Relaxed structures: Fm-3m Co(111) on F-43m CdTe(110)

11 cells of Co(111) on 2 of CdTe(110), with [2-31] along [001]; the film is strained by +4.9% and −1.7% in the plane and −1.8% along its normal. The learned potential PET-MAD placed the film on the substrate, for up to three pairs of terminations. DFT then relaxed up to 6 Å on each side of the interface, with the rest of the substrate held and the rest of the film rigid, and the same atoms of each slab alone.

The interface (Cd20Co66Te20), relaxed in r2SCAN+rVV10:
106
Lattice="0 6.5269 0 -9.2304 0 0 0 0 46.08" pbc="T T F"
Te -4.618 5.041 6.514
Te -0.002 5.041 6.514
Cd -6.927 3.733 7.32
Cd -2.311 3.733 7.32
Cd -4.616 6.459 8.934
Cd -0.001 6.459 8.934
Te -6.926 1.579 9.062
Te -2.31 1.579 9.062
Cd -6.923 3.264 11.325
Cd -2.308 3.264 11.325
Te -4.615 4.895 11.325
Te 0 4.895 11.325
Cd -4.615 0 13.632
Cd 0 0 13.632
Te -6.923 1.632 13.632
Te -2.308 1.632 13.632
Cd -6.923 3.264 15.94
Cd -2.308 3.264 15.94
Te -4.615 4.895 15.94
Te 0 4.895 15.94
Cd -4.615 0 18.247
Cd 0 0 18.247
Te -6.923 1.632 18.247
Te -2.308 1.632 18.247
Cd -6.923 3.264 20.555
Cd -2.308 3.264 20.555
Te -4.615 4.895 20.555
Te 0 4.895 20.555
Cd -4.615 0 22.863
Cd 0 0 22.863
Te -6.923 1.632 22.863
Te -2.308 1.632 22.863
Cd -2.4 3.412 25.002
Te -9.189 4.758 24.99
Te -4.698 4.942 25.176
Cd -6.881 3.13 25.286
Te -7.099 1.29 27.453
Te -2.135 2.015 27.475
Cd -0.257 5.829 27.486
Cd -4.337 6.477 27.471
Co -2.456 3.587 29.621
Co -8.281 0.056 29.684
Co -5.794 0.619 29.667
Co -3.315 1.201 29.665
Co -0.769 1.808 29.685
Co -7.486 2.471 29.68
Co -4.979 3.04 29.678
Co -9.141 4.22 29.664
Co -6.633 4.776 29.706
Co -1.674 5.929 29.688
Co -4.133 5.317 29.774
Co -4.394 0.285 31.637
Co -1.887 0.888 31.623
Co -8.589 1.483 31.619
Co -6.079 2.053 31.615
Co -3.566 2.664 31.595
Co -1.033 3.258 31.603
Co -7.761 3.855 31.634
Co -0.203 5.642 31.618
Co -6.905 6.22 31.622
Co -5.267 4.409 31.654
Co -2.707 5.019 31.66
Co -0.46 0.551 33.639
Co -7.173 1.145 33.639
Co -4.651 1.74 33.638
Co -2.136 2.336 33.632
Co -8.854 2.923 33.641
Co -3.817 4.107 33.644
Co -1.285 4.707 33.641
Co -8.013 5.299 33.639
Co -5.492 5.888 33.646
Co -2.974 6.481 33.642
Co -6.343 3.509 33.652
Co -8.27 0.223 35.64
Co -5.753 0.817 35.64
Co -3.235 1.41 35.64
Co -0.718 2.003 35.64
Co -7.431 2.597 35.64
Co -4.914 3.19 35.64
Co -2.396 3.784 35.64
Co -9.109 4.377 35.64
Co -6.592 4.97 35.64
Co -4.075 5.564 35.64
Co -1.557 6.157 35.64
Co -4.354 0.421 37.626
Co -1.837 1.014 37.626
Co -8.55 1.608 37.626
Co -6.032 2.201 37.626
Co -3.515 2.795 37.626
Co -0.998 3.388 37.626
Co -7.711 3.981 37.626
Co -5.193 4.575 37.626
Co -2.676 5.168 37.626
Co -0.159 5.761 37.626
Co -6.872 6.355 37.626
Co -2.956 0.026 39.613
Co -0.438 0.619 39.613
Co -7.151 1.212 39.613
Co -4.634 1.806 39.613
Co -2.117 2.399 39.613
Co -8.83 2.992 39.613
Co -6.312 3.586 39.613
Co -3.795 4.179 39.613
Co -1.277 4.772 39.613
Co -7.99 5.366 39.613
Co -5.473 5.959 39.613

The strained slab of Fm-3m Co(111) alone (Co66), relaxed in r2SCAN+rVV10:
66
Lattice="0 6.5269 0 -9.2304 0 0 0 0 23.04" pbc="T T F"
Co -8.337 0.022 6.572
Co -5.82 0.615 6.572
Co -3.302 1.209 6.572
Co -0.785 1.802 6.572
Co -7.498 2.396 6.572
Co -4.981 2.989 6.572
Co -2.463 3.582 6.572
Co -9.176 4.176 6.572
Co -6.659 4.769 6.572
Co -4.141 5.362 6.572
Co -1.624 5.956 6.572
Co -4.415 0.255 8.494
Co -1.898 0.848 8.494
Co -8.611 1.442 8.494
Co -6.093 2.035 8.494
Co -3.576 2.628 8.494
Co -1.058 3.222 8.494
Co -7.771 3.815 8.494
Co -5.254 4.409 8.494
Co -2.737 5.002 8.494
Co -0.219 5.595 8.494
Co -6.932 6.189 8.494
Co -0.484 0.473 10.517
Co -7.197 1.067 10.517
Co -4.679 1.66 10.517
Co -2.162 2.253 10.517
Co -8.875 2.847 10.517
Co -6.358 3.44 10.517
Co -3.84 4.033 10.517
Co -1.323 4.627 10.517
Co -8.036 5.22 10.517
Co -5.519 5.813 10.517
Co -3.001 6.407 10.517
Co -8.311 0.092 12.513
Co -5.794 0.685 12.513
Co -3.276 1.278 12.513
Co -0.759 1.872 12.513
Co -7.472 2.465 12.513
Co -4.955 3.058 12.513
Co -2.437 3.652 12.513
Co -9.15 4.245 12.513
Co -6.633 4.838 12.513
Co -4.116 5.432 12.513
Co -1.598 6.025 12.513
Co -4.395 0.289 14.5
Co -1.878 0.883 14.5
Co -8.591 1.476 14.5
Co -6.074 2.07 14.5
Co -3.556 2.663 14.5
Co -1.039 3.256 14.5
Co -7.752 3.85 14.5
Co -5.235 4.443 14.5
Co -2.717 5.036 14.5
Co -0.2 5.63 14.5
Co -6.913 6.223 14.5
Co -0.479 0.487 16.486
Co -7.192 1.081 16.486
Co -4.675 1.674 16.486
Co -2.158 2.267 16.486
Co -8.871 2.861 16.486
Co -6.353 3.454 16.486
Co -3.836 4.047 16.486
Co -1.319 4.641 16.486
Co -8.032 5.234 16.486
Co -5.514 5.827 16.486
Co -2.997 6.421 16.486
